Relaxed structures from a DFT study of Cl substituting for Si at the (211) twin boundary in C11b MoSi2

They can include metastable forms and reference structures, such as a clean host or a free molecule. Learned potentials proposed many of the starting structures, and made any amorphous part.

A periodic cell (ClMo54Si107), relaxed in r2SCAN with the first 27 atoms held:
162
Lattice="9.3072 3.9741 0 -2.8638 7.9482 0 0 0 25.7905" pbc="T T T"
Si 2.416 1.408 0
Mo 4.375 2.888 0
Si -0.39 4.099 0
Si 6.769 4.099 0
Si 4.564 5.382 0
Mo -0.637 6.862 0
Mo 6.523 6.862 0
Si 1.757 8.073 0
Si 6.712 9.357 0
Si 1.405 5.664 1.226
Si 8.564 5.664 1.226
Si 3.553 9.638 1.226
Mo 1.447 3.079 1.564
Mo 3.594 7.053 1.564
Mo 5.742 11.027 1.564
Si 3.587 4.451 1.991
Si -1.425 8.425 1.991
Si 5.735 8.425 1.991
Si 3.587 4.451 23.8
Si -1.425 8.425 23.8
Si 5.735 8.425 23.8
Mo 1.447 3.079 24.226
Mo 3.594 7.053 24.226
Mo 5.742 11.027 24.226
Si 1.405 5.664 24.564
Si 8.564 5.664 24.564
Si 3.553 9.638 24.564
Si 3.611 1.92 2.443
Si -1.401 5.894 2.443
Si 5.76 5.895 2.442
Mo 5.716 3.322 2.94
Mo 0.704 7.296 2.941
Mo 7.863 7.297 2.942
Si 0.688 4.715 3.421
Si 7.846 4.715 3.422
Si 2.836 8.688 3.42
Si 0.718 2.186 3.843
Si 2.867 6.159 3.842
Si 5.013 10.134 3.845
Mo 2.859 3.581 4.324
Mo -2.154 7.555 4.326
Mo 5.004 7.556 4.326
Si 5 4.994 4.818
Si -0.015 8.967 4.824
Si 7.144 8.966 4.827
Si 5.012 2.452 5.244
Si -0.001 6.426 5.248
Si 7.157 6.427 5.25
Mo -0.008 3.848 5.748
Mo 7.15 3.848 5.745
Mo 2.139 7.818 5.745
Si -0.015 1.267 6.209
Si 2.136 5.247 6.207
Si 4.282 9.218 6.215
Si 2.136 2.709 6.673
Si 4.285 6.684 6.68
Si 6.429 10.658 6.679
Mo 4.283 4.106 7.129
Mo -0.74 8.079 7.128
Mo 6.425 8.078 7.138
Si -0.74 5.503 7.634
Si 6.42 5.498 7.636
Si 1.422 9.46 7.617
Si -0.733 2.961 8.061
Si 6.428 2.951 8.074
Si 1.414 6.941 8.09
Mo 1.413 4.368 8.556
Mo 8.569 4.368 8.563
Mo 3.572 8.34 8.56
Si 1.41 1.791 9.021
Si 5.688 9.74 9.043
Si 3.551 5.761 9.057
Si 3.611 3.229 9.393
Si -1.42 7.218 9.472
Si 5.73 7.202 9.474
Mo -1.47 4.641 9.934
Mo 5.725 4.62 9.944
Mo 0.716 8.573 9.878
Si 7.806 6.023 10.443
Si 0.667 6.05 10.451
Si 2.781 9.992 10.483
Si 0.554 3.534 10.822
Si 7.847 3.485 10.9
Si 2.836 7.472 10.911
Mo 0.662 0.914 11.32
Mo 2.818 4.848 11.333
Mo 4.989 8.832 11.327
Si 4.992 6.227 11.669
Si -2.15 6.282 11.663
Cl 2.631 2.45 11.792
Si -0.289 2.573 12.927
Mo -0.08 5.055 12.893
Mo 7.088 5.053 12.9
Si 1.895 6.528 12.906
Si 6.833 7.821 12.86
Si 4.071 10.496 12.906
Si -0.31 7.761 12.999
Mo 2.157 8.998 12.978
Si 4.783 3.848 13.064
Si 2.949 2.249 14.098
Si -2.098 6.247 14.129
Si 5.058 6.269 14.12
Mo 0.712 0.875 14.475
Mo 2.865 4.87 14.48
Mo 5.036 8.831 14.47
Si 0.753 3.476 14.888
Si 7.899 3.479 14.899
Si 2.886 7.46 14.892
Si 7.86 6.019 15.348
Si 2.854 9.985 15.334
Si 0.715 6.019 15.35
Mo 5.749 4.609 15.822
Mo -1.394 4.618 15.853
Mo 0.742 8.583 15.872
Si 3.616 3.216 16.332
Si -1.386 7.198 16.325
Si 5.778 7.199 16.321
Si 3.591 5.755 16.749
Si 5.746 9.727 16.748
Si 1.447 1.778 16.751
Mo 1.455 4.354 17.239
Mo 8.604 4.361 17.232
Mo 3.606 8.333 17.236
Si 6.465 2.949 17.722
Si -0.69 2.95 17.725
Si 1.455 6.927 17.724
Si -0.704 5.488 18.153
Si 6.453 5.487 18.154
Si 1.445 9.461 18.159
Mo 4.313 4.096 18.651
Mo -0.707 8.068 18.658
Mo 6.457 8.069 18.651
Si 2.163 2.7 19.114
Si 4.312 6.676 19.112
Si 6.459 10.649 19.114
Si 0.012 1.261 19.581
Si 2.16 5.234 19.58
Si 4.309 9.209 19.579
Mo 0.014 3.84 20.046
Mo 7.174 3.84 20.044
Mo 2.163 7.814 20.046
Si 5.031 2.447 20.542
Si 0.018 6.42 20.541
Si 7.178 6.421 20.54
Si 5.016 4.987 20.965
Si 0.004 8.96 20.966
Si 7.164 8.96 20.965
Mo 2.874 3.576 21.464
Mo -2.139 7.55 21.466
Mo 5.021 7.55 21.464
Si 0.731 2.182 21.946
Si 2.879 6.156 21.946
Si 5.027 10.13 21.946
Si 0.698 4.712 22.368
Si 7.857 4.712 22.368
Si 2.846 8.686 22.368
Mo 5.724 3.32 22.849
Mo 0.713 7.294 22.85
Mo 7.872 7.294 22.849
Si 3.618 1.918 23.349
Si -1.393 5.892 23.349
Si 5.766 5.892 23.349

A periodic cell (ClMo54Si107), relaxed in r2SCAN with the first 27 atoms held:
162
Lattice="9.3072 3.9741 0 -2.8638 7.9482 0 0 0 25.7905" pbc="T T T"
Si 2.416 1.408 0
Mo 4.375 2.888 0
Si -0.39 4.099 0
Si 6.769 4.099 0
Si 4.564 5.382 0
Mo -0.637 6.862 0
Mo 6.523 6.862 0
Si 1.757 8.073 0
Si 6.712 9.357 0
Si 1.405 5.664 1.226
Si 8.564 5.664 1.226
Si 3.553 9.638 1.226
Mo 1.447 3.079 1.564
Mo 3.594 7.053 1.564
Mo 5.742 11.027 1.564
Si 3.587 4.451 1.991
Si -1.425 8.425 1.991
Si 5.735 8.425 1.991
Si 3.587 4.451 23.8
Si -1.425 8.425 23.8
Si 5.735 8.425 23.8
Mo 1.447 3.079 24.226
Mo 3.594 7.053 24.226
Mo 5.742 11.027 24.226
Si 1.405 5.664 24.564
Si 8.564 5.664 24.564
Si 3.553 9.638 24.564
Si 3.614 1.919 2.444
Si -1.397 5.893 2.444
Si 5.763 5.894 2.443
Mo 5.721 3.321 2.941
Mo 0.707 7.294 2.941
Mo 7.868 7.295 2.942
Si 0.692 4.713 3.423
Si 7.853 4.713 3.423
Si 2.841 8.687 3.421
Si 0.724 2.184 3.846
Si 2.872 6.158 3.844
Si 5.021 10.132 3.844
Mo 2.865 3.578 4.326
Mo -2.147 7.552 4.328
Mo 5.015 7.553 4.326
Si 5.008 4.991 4.823
Si -0.006 8.962 4.828
Si 7.155 8.964 4.828
Si 5.021 2.45 5.247
Si 0.008 6.423 5.252
Si 7.17 6.424 5.251
Mo 0.003 3.843 5.748
Mo 7.165 3.844 5.748
Mo 2.15 7.817 5.741
Si -0.001 1.264 6.217
Si 2.147 5.239 6.21
Si 4.295 9.212 6.212
Si 2.149 2.705 6.676
Si 4.297 6.68 6.675
Si 6.449 10.653 6.681
Mo 4.296 4.103 7.13
Mo -0.723 8.072 7.14
Mo 6.446 8.075 7.141
Si -0.725 5.495 7.649
Si 6.439 5.496 7.634
Si 1.427 9.471 7.631
Si -0.709 2.957 8.072
Si 6.45 2.954 8.061
Si 1.436 6.926 8.061
Mo 3.58 8.337 8.547
Mo 1.429 4.367 8.556
Mo 8.597 4.367 8.573
Si 1.427 1.79 9.04
Si 3.573 5.762 9.037
Si 5.717 9.732 9.046
Si 3.608 3.231 9.452
Si -1.4 7.194 9.498
Si 5.744 7.199 9.465
Mo 5.743 4.625 9.93
Mo 0.73 8.616 9.901
Mo -1.43 4.625 9.963
Si 2.822 10.001 10.435
Si 0.706 6.021 10.457
Si 7.836 6.027 10.458
Si 0.721 3.487 10.908
Si 7.848 3.491 10.903
Si 2.818 7.464 10.898
Mo 0.711 0.877 11.32
Mo 2.869 4.852 11.315
Mo 4.948 8.803 11.312
Si 2.918 2.321 11.658
Si 5.024 6.237 11.655
Si 7.014 10.146 11.693
Si -0.294 2.574 12.895
Si 4.686 3.824 12.896
Mo -0.082 5.032 12.895
Mo 7.053 5.048 12.895
Si 1.926 6.5 12.895
Cl -0.592 7.806 12.896
Si 6.783 7.775 12.894
Mo 2.098 9.054 12.895
Si 4.011 10.486 12.895
Si 2.917 2.32 14.132
Si 5.023 6.237 14.135
Si 7.014 10.146 14.097
Mo 0.71 0.877 14.47
Mo 2.868 4.852 14.476
Mo 4.947 8.802 14.478
Si 0.72 3.487 14.882
Si 7.848 3.49 14.888
Si 2.818 7.464 14.892
Si 0.705 6.021 15.334
Si 7.835 6.027 15.333
Si 2.821 10 15.355
Mo -1.43 4.625 15.827
Mo 5.742 4.625 15.86
Mo 0.729 8.616 15.889
Si 3.607 3.23 16.339
Si -1.4 7.194 16.293
Si 5.743 7.199 16.325
Si 5.716 9.731 16.744
Si 1.426 1.79 16.75
Si 3.573 5.762 16.753
Mo 1.428 4.366 17.235
Mo 8.596 4.367 17.217
Mo 3.579 8.337 17.242
Si -0.709 2.957 17.719
Si 6.45 2.953 17.729
Si 1.436 6.926 17.729
Si -0.725 5.495 18.142
Si 6.439 5.495 18.156
Si 1.426 9.47 18.16
Mo 6.445 8.075 18.649
Mo 4.295 4.103 18.66
Mo -0.723 8.072 18.651
Si 2.149 2.705 19.114
Si 4.297 6.68 19.115
Si 6.448 10.653 19.11
Si -0.001 1.264 19.573
Si 2.146 5.239 19.581
Si 4.295 9.212 19.578
Mo 0.002 3.843 20.042
Mo 7.165 3.844 20.042
Mo 2.15 7.817 20.049
Si 5.021 2.45 20.543
Si 0.008 6.423 20.538
Si 7.17 6.424 20.539
Si 5.008 4.99 20.967
Si -0.006 8.962 20.962
Si 7.155 8.964 20.962
Mo 2.865 3.578 21.465
Mo -2.147 7.552 21.463
Mo 5.015 7.553 21.464
Si 0.724 2.184 21.944
Si 2.871 6.158 21.946
Si 5.021 10.131 21.946
Si 0.692 4.713 22.367
Si 7.853 4.713 22.367
Si 2.841 8.687 22.369
Mo 5.721 3.321 22.849
Mo 0.707 7.294 22.849
Mo 7.868 7.295 22.848
Si 3.614 1.919 23.346
Si -1.397 5.893 23.346
Si 5.763 5.894 23.347

A periodic cell (ClMo54Si107), relaxed in r2SCAN with the first 27 atoms held:
162
Lattice="9.3072 3.9741 0 -2.8638 7.9482 0 0 0 25.7905" pbc="T T T"
Si 2.416 1.408 0
Mo 4.375 2.888 0
Si -0.39 4.099 0
Si 6.769 4.099 0
Si 4.564 5.382 0
Mo -0.637 6.862 0
Mo 6.523 6.862 0
Si 1.757 8.073 0
Si 6.712 9.357 0
Si 1.405 5.664 1.226
Si 8.564 5.664 1.226
Si 3.553 9.638 1.226
Mo 1.447 3.079 1.564
Mo 3.594 7.053 1.564
Mo 5.742 11.027 1.564
Si 3.587 4.451 1.991
Si -1.425 8.425 1.991
Si 5.735 8.425 1.991
Si 3.587 4.451 23.8
Si -1.425 8.425 23.8
Si 5.735 8.425 23.8
Mo 1.447 3.079 24.226
Mo 3.594 7.053 24.226
Mo 5.742 11.027 24.226
Si 1.405 5.664 24.564
Si 8.564 5.664 24.564
Si 3.553 9.638 24.564
Si 3.614 1.918 2.439
Si -1.398 5.893 2.44
Si 5.762 5.893 2.438
Mo 5.718 3.321 2.94
Mo 0.706 7.295 2.941
Mo 7.867 7.295 2.942
Si 0.69 4.713 3.419
Si 7.85 4.714 3.418
Si 2.838 8.687 3.416
Si 0.722 2.184 3.841
Si 2.87 6.158 3.84
Si 5.019 10.133 3.839
Mo 2.864 3.578 4.326
Mo -2.148 7.554 4.328
Mo 5.012 7.553 4.323
Si 5.005 4.988 4.819
Si -0.007 8.962 4.821
Si 7.153 8.964 4.822
Si 5.019 2.45 5.243
Si 0.006 6.424 5.245
Si 7.166 6.425 5.246
Mo 0.001 3.845 5.746
Mo 7.159 3.846 5.741
Mo 2.148 7.817 5.74
Si -0.005 1.266 6.208
Si 2.145 5.238 6.202
Si 4.297 9.216 6.192
Si 2.147 2.703 6.668
Si 4.299 6.68 6.664
Si 6.441 10.656 6.673
Mo 4.291 4.098 7.139
Mo -0.72 8.076 7.142
Mo 6.439 8.076 7.135
Si -0.731 5.494 7.632
Si 6.434 5.495 7.634
Si 1.423 9.467 7.63
Si 1.437 6.929 8.047
Si -0.717 2.956 8.061
Si 6.449 2.958 8.055
Mo 3.584 8.346 8.528
Mo 1.439 4.361 8.554
Mo 8.582 4.367 8.552
Si 1.415 1.788 9.041
Si 3.585 5.748 9.018
Si 5.718 9.739 9.036
Si 3.603 3.209 9.465
Si -1.426 7.214 9.474
Si 5.748 7.203 9.468
Mo -1.435 4.629 9.936
Mo 5.725 4.619 9.946
Mo 0.736 8.587 9.949
Si 0.665 6.008 10.371
Si 7.829 6.032 10.446
Si 2.836 10.007 10.443
Si 2.887 7.493 10.767
Si 0.7 3.503 10.898
Si 7.871 3.489 10.9
Mo 0.661 0.911 11.313
Mo 2.842 4.861 11.329
Mo 4.987 8.827 11.315
Si 2.869 2.268 11.688
Si 5.048 6.248 11.695
Si -2.132 6.27 11.677
Si -0.293 2.604 12.895
Si 4.737 3.801 12.898
Mo 7.094 5.04 12.895
Mo -0.07 5.095 12.895
Cl 2.038 6.42 12.895
Si 6.85 7.83 12.895
Si -0.434 7.868 12.896
Mo 2.08 9.026 12.895
Si 4.04 10.488 12.895
Si 2.867 2.268 14.101
Si 5.047 6.248 14.096
Si -2.134 6.27 14.113
Mo 0.66 0.911 14.477
Mo 2.841 4.861 14.461
Mo 4.986 8.827 14.475
Si 0.699 3.502 14.893
Si 7.87 3.489 14.89
Si 2.886 7.492 15.023
Si 7.828 6.032 15.344
Si 2.836 10.007 15.347
Si 0.664 6.008 15.419
Mo 5.724 4.618 15.844
Mo 0.735 8.587 15.84
Mo -1.435 4.629 15.854
Si 3.602 3.208 16.325
Si -1.426 7.214 16.316
Si 5.747 7.203 16.323
Si 1.415 1.787 16.749
Si 3.584 5.748 16.772
Si 5.717 9.739 16.754
Mo 1.438 4.361 17.236
Mo 8.582 4.367 17.238
Mo 3.583 8.346 17.262
Si -0.717 2.956 17.729
Si 6.448 2.957 17.735
Si 1.437 6.929 17.743
Si -0.731 5.494 18.158
Si 6.433 5.494 18.156
Si 1.423 9.467 18.161
Mo -0.72 8.076 18.648
Mo 4.291 4.098 18.651
Mo 6.439 8.075 18.655
Si 2.147 2.702 19.122
Si 4.298 6.68 19.126
Si 6.441 10.656 19.117
Si -0.005 1.265 19.582
Si 2.145 5.237 19.588
Si 4.297 9.216 19.598
Mo 0.001 3.845 20.044
Mo 7.159 3.845 20.049
Mo 2.148 7.817 20.05
Si 5.019 2.45 20.547
Si 0.006 6.424 20.545
Si 7.166 6.425 20.544
Si 5.005 4.988 20.971
Si -0.007 8.962 20.969
Si 7.153 8.964 20.968
Mo 2.864 3.578 21.464
Mo -2.148 7.554 21.463
Mo 5.012 7.553 21.467
Si 0.722 2.184 21.949
Si 2.87 6.157 21.95
Si 5.019 10.133 21.952
Si 0.691 4.712 22.371
Si 7.85 4.713 22.371
Si 2.838 8.687 22.374
Mo 0.706 7.295 22.849
Mo 7.867 7.295 22.849
Mo 5.718 3.321 22.85
Si 3.614 1.918 23.352
Si -1.398 5.893 23.351
Si 5.762 5.893 23.352

A periodic cell (ClMo54Si107), relaxed in r2SCAN with the first 27 atoms held:
162
Lattice="9.3072 3.9741 0 -2.8638 7.9482 0 0 0 25.7905" pbc="T T T"
Si 2.416 1.408 0
Mo 4.375 2.888 0
Si -0.39 4.099 0
Si 6.769 4.099 0
Si 4.564 5.382 0
Mo -0.637 6.862 0
Mo 6.523 6.862 0
Si 1.757 8.073 0
Si 6.712 9.357 0
Si 1.405 5.664 1.226
Si 8.564 5.664 1.226
Si 3.553 9.638 1.226
Mo 1.447 3.079 1.564
Mo 3.594 7.053 1.564
Mo 5.742 11.027 1.564
Si 3.587 4.451 1.991
Si -1.425 8.425 1.991
Si 5.735 8.425 1.991
Si 3.587 4.451 23.8
Si -1.425 8.425 23.8
Si 5.735 8.425 23.8
Mo 1.447 3.079 24.226
Mo 3.594 7.053 24.226
Mo 5.742 11.027 24.226
Si 1.405 5.664 24.564
Si 8.564 5.664 24.564
Si 3.553 9.638 24.564
Si 3.618 1.923 2.434
Si -1.395 5.895 2.435
Si 5.765 5.896 2.438
Mo 5.722 3.327 2.941
Mo 0.71 7.298 2.94
Mo 7.872 7.299 2.946
Si 0.695 4.715 3.415
Si 7.854 4.716 3.42
Si 2.846 8.694 3.407
Si 0.728 2.187 3.838
Si 2.878 6.163 3.837
Si 5.023 10.138 3.841
Mo 2.866 3.584 4.33
Mo -2.142 7.559 4.331
Mo 5.019 7.559 4.33
Si 5.013 4.996 4.822
Si 0.003 8.971 4.812
Si 7.158 8.967 4.82
Si 5.029 2.461 5.243
Si 0.017 6.432 5.234
Si 7.174 6.432 5.248
Mo 7.167 3.853 5.75
Mo 2.167 7.837 5.72
Mo 0.017 3.85 5.752
Si 0.003 1.276 6.206
Si 2.166 5.237 6.196
Si 4.305 9.222 6.207
Si 2.16 2.708 6.672
Si 4.31 6.688 6.676
Si 6.446 10.666 6.671
Mo 4.295 4.106 7.142
Mo -0.703 8.078 7.139
Mo 6.45 8.085 7.147
Si -0.73 5.499 7.593
Si 6.438 5.505 7.637
Si 1.441 9.487 7.633
Si 1.497 6.961 7.939
Si -0.698 2.968 8.073
Si 6.462 2.961 8.069
Mo 1.45 4.402 8.58
Mo 8.594 4.388 8.552
Mo 3.596 8.336 8.563
Si 5.729 9.737 9.05
Si 1.446 1.807 9.053
Si 3.607 5.762 9.066
Si -1.521 7.252 9.418
Si 3.641 3.224 9.492
Si 5.782 7.204 9.481
Mo 5.77 4.627 9.934
Mo -1.383 4.658 9.934
Mo 0.738 8.589 9.9
Cl 0.642 6.141 10.26
Si 7.866 6.035 10.458
Si 2.839 9.988 10.464
Si 7.893 3.492 10.918
Si 0.757 3.445 10.984
Si 2.975 7.469 10.963
Mo 0.724 0.879 11.344
Mo 5.04 8.839 11.333
Mo 2.947 4.82 11.375
Si 2.945 2.236 11.679
Si -2.087 6.249 11.713
Si 5.098 6.242 11.686
Si -0.289 2.546 12.927
Si 4.676 3.818 12.936
Mo 7.076 5.04 12.911
Si 1.878 6.506 12.894
Mo 2.087 9.009 12.909
Si 4.028 10.503 12.894
Mo -0.106 5.028 13.005
Si -0.324 7.785 13.021
Si 6.823 7.801 12.974
Si 2.852 2.276 14.126
Si -2.166 6.235 14.15
Si 4.996 6.228 14.139
Mo 0.67 0.873 14.49
Mo 2.826 4.841 14.499
Mo 4.962 8.823 14.478
Si 0.683 3.475 14.919
Si 7.841 3.475 14.909
Si 2.828 7.44 14.894
Si 0.658 6.007 15.354
Si 7.815 6.008 15.364
Si 2.806 9.978 15.36
Mo 0.699 8.58 15.843
Mo -1.455 4.605 15.864
Mo 5.713 4.605 15.853
Si 3.579 3.212 16.335
Si -1.434 7.186 16.341
Si 5.723 7.188 16.337
Si 1.402 1.77 16.76
Si 3.546 5.745 16.759
Si 5.697 9.717 16.759
Mo 1.407 4.35 17.25
Mo 8.568 4.349 17.246
Mo 3.555 8.325 17.243
Si -0.731 2.941 17.739
Si 6.429 2.942 17.737
Si 1.417 6.917 17.733
Si -0.742 5.481 18.165
Si 6.418 5.481 18.163
Si 1.406 9.455 18.162
Mo 4.276 4.089 18.658
Mo -0.734 8.063 18.658
Mo 6.422 8.062 18.662
Si 2.133 2.695 19.121
Si 4.28 6.669 19.121
Si 6.428 10.642 19.122
Si -0.016 1.254 19.588
Si 2.131 5.229 19.588
Si 4.278 9.203 19.586
Mo -0.012 3.834 20.052
Mo 7.147 3.834 20.051
Mo 2.136 7.809 20.05
Si 5.007 2.442 20.547
Si -0.004 6.416 20.547
Si 7.155 6.415 20.547
Si 4.995 4.982 20.97
Si -0.016 8.956 20.971
Si 7.143 8.956 20.971
Mo 2.856 3.573 21.467
Mo -2.156 7.547 21.467
Mo 5.003 7.546 21.468
Si 0.716 2.179 21.951
Si 2.863 6.153 21.95
Si 5.011 10.127 21.95
Si 0.685 4.708 22.373
Si 7.845 4.708 22.372
Si 2.833 8.682 22.372
Mo 5.713 3.316 22.851
Mo 0.701 7.291 22.851
Mo 7.861 7.291 22.852
Si 3.61 1.916 23.35
Si -1.401 5.89 23.35
Si 5.758 5.89 23.349

A periodic cell (ClMo54Si107), relaxed in r2SCAN with the first 27 atoms held:
162
Lattice="9.3072 3.9741 0 -2.8638 7.9482 0 0 0 25.7905" pbc="T T T"
Si 2.416 1.408 0
Mo 4.375 2.888 0
Si -0.39 4.099 0
Si 6.769 4.099 0
Si 4.564 5.382 0
Mo -0.637 6.862 0
Mo 6.523 6.862 0
Si 1.757 8.073 0
Si 6.712 9.357 0
Si 1.405 5.664 1.226
Si 8.564 5.664 1.226
Si 3.553 9.638 1.226
Mo 1.447 3.079 1.564
Mo 3.594 7.053 1.564
Mo 5.742 11.027 1.564
Si 3.587 4.451 1.991
Si -1.425 8.425 1.991
Si 5.735 8.425 1.991
Si 3.587 4.451 23.8
Si -1.425 8.425 23.8
Si 5.735 8.425 23.8
Mo 1.447 3.079 24.226
Mo 3.594 7.053 24.226
Mo 5.742 11.027 24.226
Si 1.405 5.664 24.564
Si 8.564 5.664 24.564
Si 3.553 9.638 24.564
Si 3.615 1.918 2.442
Si -1.398 5.893 2.443
Si 5.762 5.895 2.443
Mo 5.72 3.322 2.942
Mo 0.709 7.297 2.939
Mo 7.868 7.296 2.943
Si 0.693 4.713 3.417
Si 7.853 4.713 3.422
Si 2.841 8.688 3.42
Si 0.727 2.181 3.837
Si 2.874 6.159 3.844
Si 5.021 10.136 3.845
Mo 2.868 3.581 4.322
Mo -2.151 7.554 4.325
Mo 5.014 7.556 4.33
Si 5.008 4.988 4.826
Si -0.009 8.965 4.838
Si 7.149 8.973 4.83
Si 5.021 2.449 5.246
Si 0.012 6.428 5.235
Si 7.166 6.425 5.245
Mo 0.004 3.847 5.742
Mo 7.16 3.845 5.746
Mo 2.159 7.816 5.745
Si -0.005 1.275 6.205
Si 2.152 5.239 6.207
Si 4.3 9.218 6.208
Si 2.157 2.705 6.665
Si 4.298 6.677 6.675
Si 6.462 10.669 6.712
Mo 4.296 4.103 7.147
Mo -0.704 8.1 7.099
Mo 6.432 8.079 7.14
Si -0.702 5.463 7.567
Si 6.453 5.5 7.645
Si 1.423 9.464 7.634
Si -0.73 2.967 8.08
Si 6.437 2.958 8.059
Si 1.436 6.922 8.051
Mo 8.555 4.399 8.548
Mo 1.44 4.365 8.578
Mo 3.569 8.332 8.565
Si 1.407 1.838 9.004
Si 3.588 5.75 9.046
Si 5.637 9.709 9.016
Si 3.624 3.214 9.484
Si 5.775 7.205 9.476
Cl -1.317 7.137 9.695
Mo 5.745 4.622 9.947
Mo 0.724 8.56 9.94
Mo -1.4 4.641 9.971
Si 0.827 5.957 10.518
Si 7.842 6.05 10.451
Si 2.835 9.994 10.457
Si 0.722 3.466 10.915
Si 7.864 3.491 10.888
Si 2.876 7.449 10.908
Mo 0.688 0.864 11.326
Mo 2.905 4.828 11.348
Mo 4.996 8.817 11.325
Si 2.906 2.256 11.693
Si 5.056 6.246 11.677
Si -2.214 6.184 11.853
Si -0.26 2.561 12.901
Mo 7.09 5.049 12.9
Mo -0.071 5.056 12.893
Si 1.905 6.515 12.901
Mo 2.086 9.012 12.894
Si 4.039 10.501 12.886
Si 4.712 3.822 12.952
Si -0.306 7.818 13.001
Si 6.832 7.776 12.952
Si 2.868 2.287 14.107
Si 5.019 6.249 14.121
Si -2.142 6.273 14.176
Mo 0.683 0.896 14.478
Mo 2.844 4.86 14.476
Mo 4.986 8.834 14.469
Si 0.703 3.491 14.899
Si 7.856 3.491 14.899
Si 2.854 7.461 14.899
Si 0.676 6.021 15.341
Si 2.821 9.994 15.34
Si 7.831 6.024 15.352
Mo -1.432 4.62 15.845
Mo 5.727 4.618 15.837
Mo 0.712 8.594 15.831
Si 3.595 3.224 16.323
Si -1.415 7.209 16.345
Si 5.741 7.201 16.326
Si 1.418 1.789 16.752
Si 3.564 5.757 16.752
Si 5.71 9.732 16.754
Mo 1.425 4.364 17.235
Mo 8.583 4.365 17.236
Mo 3.571 8.337 17.232
Si -0.716 2.953 17.732
Si 6.441 2.954 17.728
Si 1.43 6.929 17.727
Si -0.727 5.491 18.157
Si 6.429 5.492 18.155
Si 1.419 9.465 18.154
Mo 4.289 4.099 18.648
Mo 6.435 8.074 18.649
Mo -0.722 8.075 18.652
Si 2.145 2.706 19.116
Si 4.292 6.679 19.115
Si 6.44 10.653 19.118
Si -0.006 1.264 19.584
Si 2.142 5.238 19.582
Si 4.289 9.212 19.582
Mo -0.002 3.843 20.044
Mo 7.157 3.843 20.043
Mo 2.146 7.817 20.042
Si 5.016 2.449 20.542
Si 0.005 6.424 20.543
Si 7.163 6.423 20.542
Si 5.003 4.988 20.966
Si -0.008 8.963 20.968
Si 7.151 8.962 20.967
Mo 2.862 3.579 21.462
Mo -2.149 7.553 21.462
Mo 5.01 7.553 21.462
Si 0.722 2.184 21.948
Si 2.869 6.158 21.948
Si 5.017 10.132 21.948
Si 0.69 4.712 22.37
Si 7.849 4.712 22.37
Si 2.838 8.686 22.37
Mo 5.717 3.32 22.847
Mo 0.706 7.294 22.847
Mo 7.865 7.294 22.847
Si 3.613 1.919 23.35
Si -1.398 5.893 23.349
Si 5.761 5.893 23.349
